Relaxed structures from a DFT study of these cases:
- a 2-atom Pd cluster on Ta(110)
- a single Pd adatom on Ta(110)
- a 3-atom Pd cluster on Ta(110)
- a 4-atom Pd cluster on Ta(110)
- a 5-atom Pd cluster on Ta(110)
- a 6-atom Pd cluster on Ta(110)

They can include metastable forms and reference structures, such as a clean host or a free molecule. Learned potentials proposed many of the starting structures, and made any amorphous part.

A slab (Pd5Ta96), relaxed in RPBE with the first 48 atoms held:
101
Lattice="11.5673 -8.1793 0 7.7115 10.9058 0 0 0 25.8483" pbc="T T F"
Ta 7.712 -5.453 2.027
Ta 10.603 -5.452 2.027
Ta 3.856 -2.727 2.027
Ta 6.748 -2.727 2.027
Ta 9.64 -2.727 2.027
Ta 12.531 -2.727 2.027
Ta 0 0 2.027
Ta 2.892 0 2.027
Ta 5.784 0 2.027
Ta 8.676 0 2.027
Ta 11.567 0 2.027
Ta 14.459 0 2.027
Ta 1.928 2.727 2.027
Ta 4.82 2.727 2.027
Ta 7.712 2.727 2.027
Ta 10.603 2.727 2.027
Ta 13.495 2.727 2.027
Ta 16.387 2.727 2.027
Ta 3.856 5.452 2.027
Ta 6.748 5.452 2.027
Ta 9.64 5.452 2.027
Ta 12.531 5.452 2.027
Ta 5.784 8.179 2.027
Ta 8.676 8.179 2.027
Ta 9.64 -6.816 4.388
Ta 5.784 -4.09 4.388
Ta 8.676 -4.09 4.388
Ta 11.567 -4.09 4.388
Ta 1.928 -1.363 4.388
Ta 4.82 -1.363 4.388
Ta 7.712 -1.363 4.388
Ta 10.603 -1.363 4.388
Ta 13.495 -1.363 4.388
Ta 0.964 1.363 4.388
Ta 3.856 1.363 4.388
Ta 6.748 1.363 4.388
Ta 9.64 1.363 4.388
Ta 12.531 1.363 4.388
Ta 15.423 1.363 4.388
Ta 2.892 4.09 4.388
Ta 5.784 4.09 4.388
Ta 8.676 4.09 4.388
Ta 11.567 4.09 4.388
Ta 14.459 4.09 4.388
Ta 4.82 6.816 4.388
Ta 7.712 6.816 4.388
Ta 10.603 6.816 4.388
Ta 6.748 9.542 4.388
Ta 10.582 -5.484 6.674
Ta 7.692 -5.439 6.713
Ta 3.856 -2.726 6.727
Ta 6.745 -2.714 6.73
Ta 9.632 -2.733 6.726
Ta 12.524 -2.737 6.74
Ta 0.02 -0.014 6.713
Ta 2.904 0.002 6.73
Ta 5.793 0.012 6.748
Ta 14.467 0.01 6.74
Ta 1.924 2.717 6.726
Ta 13.499 2.736 6.726
Ta 16.409 2.757 6.674
Ta 9.631 5.441 6.748
Ta 12.519 5.451 6.73
Ta 5.791 8.186 6.726
Ta 8.678 8.167 6.73
Ta 15.409 -2.716 6.775
Ta 8.694 0.004 6.761
Ta 11.582 -0.01 6.776
Ta 4.818 2.745 6.761
Ta 7.712 2.726 6.751
Ta 10.606 2.708 6.761
Ta 6.73 5.449 6.761
Ta 11.457 -4.245 8.941
Ta 15.533 1.519 8.941
Ta 9.639 -6.816 8.968
Ta 5.772 -4.081 8.983
Ta 8.616 -4.075 8.984
Ta 1.94 -1.371 8.983
Ta 4.813 -1.372 8.982
Ta 7.703 -1.338 9
Ta 0.998 1.312 8.984
Ta 3.883 1.363 9
Ta 6.765 1.387 9.007
Ta 8.659 4.066 9.007
Ta 11.541 4.09 9
Ta 14.425 4.141 8.984
Ta 7.721 6.791 9
Ta 10.61 6.825 8.982
Ta 6.808 9.527 8.984
Ta 14.405 -4.142 9.074
Ta 10.573 -1.433 9.074
Ta 13.496 -1.363 9.114
Ta 16.418 -1.294 9.074
Ta 9.68 1.334 9.087
Ta 12.587 1.415 9.074
Ta 5.744 4.118 9.088
Pd 12.387 -2.938 10.947
Pd 14.61 0.207 10.947
Pd 15.319 -2.652 11.039
Pd 11.676 -0.078 11.039
Pd 13.496 -1.364 12.812

A slab (Pd5Ta96), relaxed in PBEsol with the first 48 atoms held:
101
Lattice="11.3674 -8.038 0 7.5783 10.7173 0 0 0 25.4016" pbc="T T F"
Ta 7.579 -5.358 1.992
Ta 10.42 -5.358 1.992
Ta 3.789 -2.68 1.992
Ta 6.631 -2.68 1.992
Ta 9.473 -2.68 1.992
Ta 12.314 -2.68 1.992
Ta 0 0 1.992
Ta 2.842 0 1.992
Ta 5.684 0 1.992
Ta 8.526 0 1.992
Ta 11.367 0 1.992
Ta 14.209 0 1.992
Ta 1.895 2.68 1.992
Ta 4.737 2.68 1.992
Ta 7.579 2.68 1.992
Ta 10.42 2.68 1.992
Ta 13.262 2.68 1.992
Ta 16.104 2.68 1.992
Ta 3.789 5.358 1.992
Ta 6.631 5.358 1.992
Ta 9.473 5.358 1.992
Ta 12.314 5.358 1.992
Ta 5.684 8.038 1.992
Ta 8.526 8.038 1.992
Ta 9.473 -6.698 4.312
Ta 5.684 -4.019 4.312
Ta 8.526 -4.019 4.312
Ta 11.367 -4.019 4.312
Ta 1.895 -1.34 4.312
Ta 4.737 -1.34 4.312
Ta 7.579 -1.34 4.312
Ta 10.42 -1.34 4.312
Ta 13.262 -1.34 4.312
Ta 0.947 1.34 4.312
Ta 3.789 1.34 4.312
Ta 6.631 1.34 4.312
Ta 9.473 1.34 4.312
Ta 12.314 1.34 4.312
Ta 15.156 1.34 4.312
Ta 2.842 4.019 4.312
Ta 5.684 4.019 4.312
Ta 8.526 4.019 4.312
Ta 11.367 4.019 4.312
Ta 14.209 4.019 4.312
Ta 4.737 6.698 4.312
Ta 7.579 6.698 4.312
Ta 10.42 6.698 4.312
Ta 6.631 9.378 4.312
Ta 10.399 -5.389 6.559
Ta 7.56 -5.346 6.595
Ta 3.789 -2.679 6.607
Ta 6.628 -2.667 6.611
Ta 9.464 -2.683 6.608
Ta 12.307 -2.691 6.616
Ta 0.019 -0.013 6.595
Ta 2.854 0.002 6.611
Ta 5.692 0.012 6.629
Ta 8.542 0.006 6.644
Ta 14.217 0.011 6.616
Ta 1.895 2.67 6.608
Ta 4.737 2.697 6.644
Ta 7.579 2.679 6.638
Ta 10.42 2.662 6.644
Ta 13.262 2.689 6.608
Ta 16.125 2.709 6.559
Ta 9.465 5.347 6.629
Ta 6.615 5.352 6.644
Ta 12.302 5.357 6.611
Ta 5.692 8.041 6.608
Ta 8.528 8.026 6.611
Ta 15.145 -2.671 6.656
Ta 11.379 -0.008 6.656
Ta 9.473 -6.698 8.821
Ta 11.262 -4.168 8.784
Ta 5.674 -4.012 8.834
Ta 8.469 -4.004 8.835
Ta 1.905 -1.347 8.834
Ta 4.729 -1.35 8.833
Ta 0.98 1.292 8.835
Ta 15.262 1.489 8.784
Ta 14.176 4.067 8.835
Ta 10.428 6.709 8.833
Ta 6.688 9.363 8.835
Ta 14.16 -4.076 8.922
Ta 10.383 -1.406 8.921
Ta 7.565 -1.316 8.851
Ta 13.262 -1.34 8.94
Ta 16.141 -1.274 8.921
Ta 3.816 1.335 8.851
Ta 9.516 1.309 8.946
Ta 6.645 1.359 8.861
Ta 12.364 1.397 8.921
Ta 5.642 4.049 8.946
Ta 8.512 3.999 8.861
Ta 11.341 4.024 8.851
Ta 7.592 6.675 8.851
Pd 12.185 -2.871 10.741
Pd 14.345 0.188 10.739
Pd 15.013 -2.577 10.839
Pd 11.514 -0.104 10.838
Pd 13.261 -1.337 12.554

A slab (Pd6Ta96), relaxed in r2SCAN+rVV10 with the first 48 atoms held:
102
Lattice="11.4114 -8.0691 0 7.6076 10.7588 0 0 0 25.5" pbc="T T F"
Ta 7.608 -5.379 2
Ta 10.46 -5.379 2
Ta 3.804 -2.69 2
Ta 6.657 -2.69 2
Ta 9.51 -2.69 2
Ta 12.362 -2.69 2
Ta 0 0 2
Ta 2.853 0 2
Ta 5.706 0 2
Ta 8.559 0 2
Ta 11.411 0 2
Ta 14.264 0 2
Ta 1.902 2.69 2
Ta 4.755 2.69 2
Ta 7.608 2.69 2
Ta 10.46 2.69 2
Ta 13.313 2.69 2
Ta 16.166 2.69 2
Ta 3.804 5.379 2
Ta 6.657 5.379 2
Ta 9.51 5.379 2
Ta 12.362 5.379 2
Ta 5.706 8.069 2
Ta 8.559 8.069 2
Ta 9.51 -6.724 4.329
Ta 5.706 -4.035 4.329
Ta 8.559 -4.035 4.329
Ta 11.411 -4.035 4.329
Ta 1.902 -1.345 4.329
Ta 4.755 -1.345 4.329
Ta 7.608 -1.345 4.329
Ta 10.46 -1.345 4.329
Ta 13.313 -1.345 4.329
Ta 0.951 1.345 4.329
Ta 3.804 1.345 4.329
Ta 6.657 1.345 4.329
Ta 9.51 1.345 4.329
Ta 12.362 1.345 4.329
Ta 15.215 1.345 4.329
Ta 2.853 4.035 4.329
Ta 5.706 4.035 4.329
Ta 8.559 4.035 4.329
Ta 11.411 4.035 4.329
Ta 14.264 4.035 4.329
Ta 4.755 6.724 4.329
Ta 7.608 6.724 4.329
Ta 10.46 6.724 4.329
Ta 6.657 9.414 4.329
Ta 10.455 -5.4 6.649
Ta 13.32 -5.36 6.649
Ta 12.373 -2.67 6.638
Ta 11.42 0.015 6.622
Ta 14.272 0.023 6.6
Ta 4.763 2.7 6.631
Ta 7.607 2.674 6.649
Ta 10.456 2.688 6.636
Ta 13.309 2.703 6.632
Ta 16.157 2.673 6.619
Ta 3.815 5.395 6.618
Ta 6.663 5.366 6.632
Ta 9.516 5.38 6.636
Ta 12.365 5.394 6.649
Ta 15.208 5.368 6.631
Ta 5.7 8.044 6.599
Ta 8.552 8.053 6.622
Ta 7.599 10.738 6.638
Ta 3.806 -2.674 6.673
Ta 6.663 -2.686 6.668
Ta 9.515 -2.7 6.674
Ta 2.849 0.009 6.673
Ta 5.701 -0.004 6.668
Ta 8.558 -0.017 6.673
Ta 8.526 -4.121 8.947
Ta 5.701 -3.998 8.901
Ta 11.405 -4.018 8.924
Ta 14.302 -3.929 8.932
Ta 10.523 -1.281 8.924
Ta 13.375 -1.244 8.891
Ta 0.961 1.325 8.922
Ta 6.664 1.307 8.901
Ta 3.84 1.428 8.948
Ta 9.496 1.357 8.892
Ta 12.349 1.373 8.88
Ta 15.192 1.353 8.875
Ta 17.083 3.926 8.934
Ta 5.729 4.014 8.885
Ta 8.57 4.037 8.866
Ta 11.403 4.03 8.866
Ta 14.245 4.054 8.885
Ta 4.781 6.714 8.874
Ta 7.624 6.695 8.88
Ta 10.477 6.709 8.892
Ta 6.598 9.31 8.889
Ta 9.451 9.349 8.926
Ta 7.642 -1.399 8.979
Ta 4.724 -1.293 8.979
Pd 9.522 -2.684 10.845
Pd 12.447 -2.636 10.847
Pd 2.848 -0.011 10.847
Pd 18.942 2.631 10.846
Pd 10.425 -5.405 10.889
Pd 1.944 2.709 10.888

A slab (Pd6Ta96), relaxed in r2SCAN+rVV10 with the first 48 atoms held:
102
Lattice="11.4114 -8.0691 0 7.6076 10.7588 0 0 0 25.5" pbc="T T F"
Ta 7.608 -5.379 2
Ta 10.46 -5.379 2
Ta 3.804 -2.69 2
Ta 6.657 -2.69 2
Ta 9.51 -2.69 2
Ta 12.362 -2.69 2
Ta 0 0 2
Ta 2.853 0 2
Ta 5.706 0 2
Ta 8.559 0 2
Ta 11.411 0 2
Ta 14.264 0 2
Ta 1.902 2.69 2
Ta 4.755 2.69 2
Ta 7.608 2.69 2
Ta 10.46 2.69 2
Ta 13.313 2.69 2
Ta 16.166 2.69 2
Ta 3.804 5.379 2
Ta 6.657 5.379 2
Ta 9.51 5.379 2
Ta 12.362 5.379 2
Ta 5.706 8.069 2
Ta 8.559 8.069 2
Ta 9.51 -6.724 4.329
Ta 5.706 -4.035 4.329
Ta 8.559 -4.035 4.329
Ta 11.411 -4.035 4.329
Ta 1.902 -1.345 4.329
Ta 4.755 -1.345 4.329
Ta 7.608 -1.345 4.329
Ta 10.46 -1.345 4.329
Ta 13.313 -1.345 4.329
Ta 0.951 1.345 4.329
Ta 3.804 1.345 4.329
Ta 6.657 1.345 4.329
Ta 9.51 1.345 4.329
Ta 12.362 1.345 4.329
Ta 15.215 1.345 4.329
Ta 2.853 4.035 4.329
Ta 5.706 4.035 4.329
Ta 8.559 4.035 4.329
Ta 11.411 4.035 4.329
Ta 14.264 4.035 4.329
Ta 4.755 6.724 4.329
Ta 7.608 6.724 4.329
Ta 10.46 6.724 4.329
Ta 6.657 9.414 4.329
Ta 10.451 -5.393 6.629
Ta 3.804 -2.684 6.648
Ta 6.641 -2.711 6.625
Ta 0.01 0.003 6.642
Ta 5.704 -0.016 6.64
Ta 8.576 0.016 6.646
Ta 11.426 0.021 6.638
Ta 14.276 0.009 6.627
Ta 10.467 2.705 6.639
Ta 13.328 2.703 6.609
Ta 16.177 2.687 6.633
Ta 9.511 5.398 6.61
Ta 12.346 5.367 6.6
Ta 15.204 5.359 6.614
Ta 5.706 8.059 6.646
Ta 8.56 8.077 6.638
Ta 13.314 -5.367 6.676
Ta 9.495 -2.709 6.651
Ta 12.356 -2.684 6.675
Ta 15.208 -2.696 6.668
Ta 2.86 0.012 6.657
Ta 4.755 2.687 6.668
Ta 7.608 2.687 6.662
Ta 6.649 5.366 6.67
Ta 9.533 -6.735 8.889
Ta 8.466 -4.116 8.934
Ta 11.347 -4.106 8.936
Ta 4.781 -1.368 8.942
Ta 7.618 -1.375 8.895
Ta 1.907 -1.335 8.88
Ta 10.487 -1.348 8.918
Ta 13.345 -1.265 8.94
Ta 0.971 1.332 8.897
Ta 6.629 1.281 8.943
Ta 15.249 1.341 8.875
Ta 3.797 1.366 8.911
Ta 12.424 1.426 8.897
Ta 14.28 4.016 8.875
Ta 8.587 4.117 8.885
Ta 11.42 4.059 8.89
Ta 4.76 6.692 8.9
Ta 10.431 6.735 8.883
Ta 13.235 6.652 8.877
Ta 7.599 6.755 8.885
Ta 6.662 9.408 8.867
Ta 14.234 -3.983 8.977
Ta 9.544 1.42 8.962
Ta 5.723 3.977 8.967
Pd 6.61 -2.74 10.821
Pd 12.343 -2.691 10.846
Pd 7.643 2.725 10.822
Pd 9.475 -2.702 10.886
Pd 8.495 0.005 10.901
Pd 11.418 0.083 10.85

A slab (Pd6Ta96), relaxed in r2SCAN+rVV10 with the first 48 atoms held:
102
Lattice="11.4114 -8.0691 0 7.6076 10.7588 0 0 0 25.5" pbc="T T F"
Ta 7.608 -5.379 2
Ta 10.46 -5.379 2
Ta 3.804 -2.69 2
Ta 6.657 -2.69 2
Ta 9.51 -2.69 2
Ta 12.362 -2.69 2
Ta 0 0 2
Ta 2.853 0 2
Ta 5.706 0 2
Ta 8.559 0 2
Ta 11.411 0 2
Ta 14.264 0 2
Ta 1.902 2.69 2
Ta 4.755 2.69 2
Ta 7.608 2.69 2
Ta 10.46 2.69 2
Ta 13.313 2.69 2
Ta 16.166 2.69 2
Ta 3.804 5.379 2
Ta 6.657 5.379 2
Ta 9.51 5.379 2
Ta 12.362 5.379 2
Ta 5.706 8.069 2
Ta 8.559 8.069 2
Ta 9.51 -6.724 4.329
Ta 5.706 -4.035 4.329
Ta 8.559 -4.035 4.329
Ta 11.411 -4.035 4.329
Ta 1.902 -1.345 4.329
Ta 4.755 -1.345 4.329
Ta 7.608 -1.345 4.329
Ta 10.46 -1.345 4.329
Ta 13.313 -1.345 4.329
Ta 0.951 1.345 4.329
Ta 3.804 1.345 4.329
Ta 6.657 1.345 4.329
Ta 9.51 1.345 4.329
Ta 12.362 1.345 4.329
Ta 15.215 1.345 4.329
Ta 2.853 4.035 4.329
Ta 5.706 4.035 4.329
Ta 8.559 4.035 4.329
Ta 11.411 4.035 4.329
Ta 14.264 4.035 4.329
Ta 4.755 6.724 4.329
Ta 7.608 6.724 4.329
Ta 10.46 6.724 4.329
Ta 6.657 9.414 4.329
Ta 10.456 -5.396 6.647
Ta 12.372 -2.677 6.646
Ta 11.415 0.011 6.634
Ta 14.283 0.03 6.58
Ta 4.753 2.701 6.638
Ta 7.604 2.675 6.649
Ta 10.45 2.689 6.633
Ta 13.296 2.705 6.622
Ta 16.146 2.662 6.585
Ta 3.813 5.388 6.629
Ta 6.66 5.367 6.635
Ta 9.511 5.378 6.63
Ta 12.36 5.398 6.644
Ta 15.205 5.378 6.636
Ta 5.719 8.057 6.617
Ta 8.556 8.056 6.613
Ta 7.603 10.746 6.642
Ta 13.305 -5.374 6.686
Ta 3.81 -2.67 6.672
Ta 6.67 -2.68 6.669
Ta 9.521 -2.701 6.685
Ta 2.848 0.014 6.673
Ta 5.702 0.001 6.668
Ta 8.559 -0.022 6.676
Ta 13.421 -1.19 8.824
Ta 17.011 3.887 8.827
Ta 5.702 -3.984 8.897
Ta 6.67 1.317 8.903
Ta 15.214 1.345 8.857
Ta 9.493 1.352 8.887
Ta 12.334 1.396 8.878
Ta 5.718 4.013 8.892
Ta 8.567 4.042 8.863
Ta 11.4 4.038 8.869
Ta 14.199 4.051 8.872
Ta 4.807 6.71 8.872
Ta 7.613 6.721 8.866
Ta 10.463 6.697 8.88
Ta 9.481 9.342 8.9
Ta 6.657 9.362 8.886
Ta 8.527 -4.108 8.961
Ta 11.414 -4.037 8.973
Ta 14.298 -3.956 8.964
Ta 7.635 -1.392 8.986
Ta 4.725 -1.283 8.971
Ta 10.52 -1.285 8.95
Ta 0.923 1.273 8.976
Ta 3.845 1.419 8.951
Pd 10.361 -5.592 10.781
Pd 12.546 -2.536 10.781
Pd 2.767 0.041 10.828
Pd 13.228 -5.304 10.929
Pd 9.667 -2.793 10.872
Pd 11.427 -4.042 12.598

A slab (Pd6Ta96), relaxed in RPBE with the first 48 atoms held:
102
Lattice="11.5673 -8.1793 0 7.7115 10.9058 0 0 0 25.8483" pbc="T T F"
Ta 7.712 -5.453 2.027
Ta 10.603 -5.452 2.027
Ta 3.856 -2.727 2.027
Ta 6.748 -2.727 2.027
Ta 9.64 -2.727 2.027
Ta 12.531 -2.727 2.027
Ta 0 0 2.027
Ta 2.892 0 2.027
Ta 5.784 0 2.027
Ta 8.676 0 2.027
Ta 11.567 0 2.027
Ta 14.459 0 2.027
Ta 1.928 2.727 2.027
Ta 4.82 2.727 2.027
Ta 7.712 2.727 2.027
Ta 10.603 2.727 2.027
Ta 13.495 2.727 2.027
Ta 16.387 2.727 2.027
Ta 3.856 5.452 2.027
Ta 6.748 5.452 2.027
Ta 9.64 5.452 2.027
Ta 12.531 5.452 2.027
Ta 5.784 8.179 2.027
Ta 8.676 8.179 2.027
Ta 9.64 -6.816 4.388
Ta 5.784 -4.09 4.388
Ta 8.676 -4.09 4.388
Ta 11.567 -4.09 4.388
Ta 1.928 -1.363 4.388
Ta 4.82 -1.363 4.388
Ta 7.712 -1.363 4.388
Ta 10.603 -1.363 4.388
Ta 13.495 -1.363 4.388
Ta 0.964 1.363 4.388
Ta 3.856 1.363 4.388
Ta 6.748 1.363 4.388
Ta 9.64 1.363 4.388
Ta 12.531 1.363 4.388
Ta 15.423 1.363 4.388
Ta 2.892 4.09 4.388
Ta 5.784 4.09 4.388
Ta 8.676 4.09 4.388
Ta 11.567 4.09 4.388
Ta 14.459 4.09 4.388
Ta 4.82 6.816 4.388
Ta 7.712 6.816 4.388
Ta 10.603 6.816 4.388
Ta 6.748 9.542 4.388
Ta 12.538 -2.712 6.738
Ta 15.43 -2.709 6.708
Ta 11.576 0.013 6.714
Ta 14.467 0.027 6.684
Ta 4.822 2.738 6.723
Ta 7.708 2.711 6.74
Ta 10.598 2.725 6.727
Ta 13.49 2.741 6.722
Ta 16.379 2.71 6.707
Ta 6.752 5.44 6.722
Ta 15.42 5.442 6.723
Ta 9.644 5.455 6.727
Ta 12.534 5.469 6.74
Ta 5.775 8.153 6.685
Ta 8.666 8.167 6.714
Ta 7.704 10.892 6.738
Ta 10.6 -5.469 6.754
Ta 13.498 -5.436 6.755
Ta 3.857 -2.708 6.764
Ta 6.756 -2.723 6.759
Ta 9.647 -2.736 6.772
Ta 2.884 0.01 6.772
Ta 5.775 -0.003 6.759
Ta 8.674 -0.017 6.764
Ta 5.786 -4.054 9.003
Ta 13.559 -1.256 8.992
Ta 6.744 1.329 9.003
Ta 9.624 1.368 8.996
Ta 12.51 1.395 8.985
Ta 15.392 1.37 8.974
Ta 5.796 4.07 8.985
Ta 8.686 4.089 8.976
Ta 11.555 4.091 8.976
Ta 14.445 4.111 8.985
Ta 4.849 6.811 8.976
Ta 7.732 6.786 8.985
Ta 10.617 6.812 8.996
Ta 6.683 9.437 8.994
Ta 9.572 9.492 9.05
Ta 8.658 -4.177 9.07
Ta 11.568 -4.075 9.083
Ta 14.489 -3.977 9.056
Ta 7.747 -1.413 9.077
Ta 4.784 -1.312 9.078
Ta 10.67 -1.311 9.05
Ta 0.961 1.351 9.085
Ta 3.872 1.452 9.069
Ta 17.32 3.978 9.053
Pd 9.556 -2.646 11.023
Pd 12.629 -2.617 11.012
Pd 2.975 -0.08 11.022
Pd 19.182 2.618 11.014
Pd 10.502 -5.47 11.063
Pd 2.027 2.744 11.064

A slab (Pd6Ta96), relaxed in PBEsol with the first 48 atoms held:
102
Lattice="11.3674 -8.038 0 7.5783 10.7173 0 0 0 25.4016" pbc="T T F"
Ta 7.579 -5.358 1.992
Ta 10.42 -5.358 1.992
Ta 3.789 -2.68 1.992
Ta 6.631 -2.68 1.992
Ta 9.473 -2.68 1.992
Ta 12.314 -2.68 1.992
Ta 0 0 1.992
Ta 2.842 0 1.992
Ta 5.684 0 1.992
Ta 8.526 0 1.992
Ta 11.367 0 1.992
Ta 14.209 0 1.992
Ta 1.895 2.68 1.992
Ta 4.737 2.68 1.992
Ta 7.579 2.68 1.992
Ta 10.42 2.68 1.992
Ta 13.262 2.68 1.992
Ta 16.104 2.68 1.992
Ta 3.789 5.358 1.992
Ta 6.631 5.358 1.992
Ta 9.473 5.358 1.992
Ta 12.314 5.358 1.992
Ta 5.684 8.038 1.992
Ta 8.526 8.038 1.992
Ta 9.473 -6.698 4.312
Ta 5.684 -4.019 4.312
Ta 8.526 -4.019 4.312
Ta 11.367 -4.019 4.312
Ta 1.895 -1.34 4.312
Ta 4.737 -1.34 4.312
Ta 7.579 -1.34 4.312
Ta 10.42 -1.34 4.312
Ta 13.262 -1.34 4.312
Ta 0.947 1.34 4.312
Ta 3.789 1.34 4.312
Ta 6.631 1.34 4.312
Ta 9.473 1.34 4.312
Ta 12.314 1.34 4.312
Ta 15.156 1.34 4.312
Ta 2.842 4.019 4.312
Ta 5.684 4.019 4.312
Ta 8.526 4.019 4.312
Ta 11.367 4.019 4.312
Ta 14.209 4.019 4.312
Ta 4.737 6.698 4.312
Ta 7.579 6.698 4.312
Ta 10.42 6.698 4.312
Ta 6.631 9.378 4.312
Ta 10.412 -5.378 6.624
Ta 13.269 -5.339 6.624
Ta 3.792 -2.663 6.647
Ta 6.636 -2.674 6.644
Ta 9.475 -2.685 6.65
Ta 12.322 -2.661 6.611
Ta 15.164 -2.666 6.593
Ta 2.838 0.007 6.649
Ta 5.678 -0.005 6.644
Ta 8.522 -0.015 6.647
Ta 11.373 0.014 6.596
Ta 14.216 0.024 6.574
Ta 4.745 2.689 6.604
Ta 7.577 2.665 6.621
Ta 10.415 2.679 6.608
Ta 13.257 2.693 6.604
Ta 16.095 2.667 6.593
Ta 6.635 5.347 6.604
Ta 9.477 5.361 6.608
Ta 12.315 5.374 6.621
Ta 15.148 5.35 6.605
Ta 5.676 8.015 6.574
Ta 8.519 8.025 6.596
Ta 7.57 10.7 6.611
Ta 9.458 1.351 8.849
Ta 12.299 1.369 8.837
Ta 15.133 1.35 8.832
Ta 5.702 4 8.841
Ta 8.534 4.022 8.827
Ta 11.357 4.018 8.827
Ta 14.189 4.039 8.841
Ta 4.758 6.689 8.833
Ta 7.592 6.671 8.837
Ta 10.433 6.689 8.85
Ta 8.49 -4.104 8.914
Ta 5.676 -3.982 8.859
Ta 11.357 -4.002 8.892
Ta 14.241 -3.915 8.908
Ta 7.613 -1.391 8.944
Ta 4.7 -1.287 8.944
Ta 10.48 -1.276 8.898
Ta 13.318 -1.242 8.851
Ta 0.956 1.325 8.893
Ta 6.637 1.304 8.859
Ta 3.822 1.425 8.913
Ta 17.017 3.916 8.907
Ta 6.573 9.281 8.852
Ta 9.411 9.316 8.897
Pd 9.494 -2.686 10.807
Pd 12.392 -2.637 10.806
Pd 2.822 0.006 10.807
Pd 18.869 2.636 10.807
Pd 10.396 -5.377 10.856
Pd 1.921 2.697 10.857

A slab (Pd6Ta96), relaxed in RPBE with the first 48 atoms held:
102
Lattice="11.5673 -8.1793 0 7.7115 10.9058 0 0 0 25.8483" pbc="T T F"
Ta 7.712 -5.453 2.027
Ta 10.603 -5.452 2.027
Ta 3.856 -2.727 2.027
Ta 6.748 -2.727 2.027
Ta 9.64 -2.727 2.027
Ta 12.531 -2.727 2.027
Ta 0 0 2.027
Ta 2.892 0 2.027
Ta 5.784 0 2.027
Ta 8.676 0 2.027
Ta 11.567 0 2.027
Ta 14.459 0 2.027
Ta 1.928 2.727 2.027
Ta 4.82 2.727 2.027
Ta 7.712 2.727 2.027
Ta 10.603 2.727 2.027
Ta 13.495 2.727 2.027
Ta 16.387 2.727 2.027
Ta 3.856 5.452 2.027
Ta 6.748 5.452 2.027
Ta 9.64 5.452 2.027
Ta 12.531 5.452 2.027
Ta 5.784 8.179 2.027
Ta 8.676 8.179 2.027
Ta 9.64 -6.816 4.388
Ta 5.784 -4.09 4.388
Ta 8.676 -4.09 4.388
Ta 11.567 -4.09 4.388
Ta 1.928 -1.363 4.388
Ta 4.82 -1.363 4.388
Ta 7.712 -1.363 4.388
Ta 10.603 -1.363 4.388
Ta 13.495 -1.363 4.388
Ta 0.964 1.363 4.388
Ta 3.856 1.363 4.388
Ta 6.748 1.363 4.388
Ta 9.64 1.363 4.388
Ta 12.531 1.363 4.388
Ta 15.423 1.363 4.388
Ta 2.892 4.09 4.388
Ta 5.784 4.09 4.388
Ta 8.676 4.09 4.388
Ta 11.567 4.09 4.388
Ta 14.459 4.09 4.388
Ta 4.82 6.816 4.388
Ta 7.712 6.816 4.388
Ta 10.603 6.816 4.388
Ta 6.748 9.542 4.388
Ta 10.6 -5.466 6.741
Ta 12.538 -2.717 6.741
Ta 11.571 0.01 6.725
Ta 14.478 0.03 6.673
Ta 4.815 2.739 6.73
Ta 7.707 2.712 6.742
Ta 10.594 2.725 6.725
Ta 13.478 2.742 6.713
Ta 16.369 2.7 6.678
Ta 6.75 5.441 6.726
Ta 9.641 5.45 6.723
Ta 3.862 5.462 6.721
Ta 12.53 5.47 6.736
Ta 15.415 5.451 6.728
Ta 5.797 8.167 6.709
Ta 8.673 8.165 6.703
Ta 7.709 10.896 6.736
Ta 13.484 -5.449 6.783
Ta 3.861 -2.707 6.764
Ta 6.762 -2.718 6.761
Ta 9.653 -2.738 6.779
Ta 2.887 0.015 6.766
Ta 5.779 0.002 6.758
Ta 8.676 -0.023 6.768
Ta 13.598 -1.212 8.944
Ta 17.255 3.949 8.948
Ta 5.784 -4.04 9.002
Ta 6.754 1.334 9.007
Ta 9.625 1.367 8.997
Ta 12.504 1.413 8.984
Ta 15.422 1.364 8.966
Ta 5.789 4.07 8.996
Ta 8.684 4.094 8.978
Ta 11.555 4.095 8.981
Ta 14.401 4.104 8.979
Ta 4.87 6.803 8.979
Ta 7.723 6.811 8.976
Ta 10.605 6.788 8.991
Ta 6.75 9.491 8.99
Ta 9.611 9.472 9.013
Ta 8.65 -4.162 9.081
Ta 11.567 -4.094 9.113
Ta 14.485 -4.007 9.084
Ta 7.74 -1.412 9.093
Ta 4.793 -1.299 9.082
Ta 10.663 -1.309 9.069
Ta 0.94 1.294 9.107
Ta 3.885 1.441 9.073
Pd 10.493 -5.662 10.958
Pd 9.762 -2.804 11.04
Pd 12.709 -2.562 10.953
Pd 2.856 -0.012 10.992
Pd 13.431 -5.381 11.096
Pd 11.575 -4.086 12.838
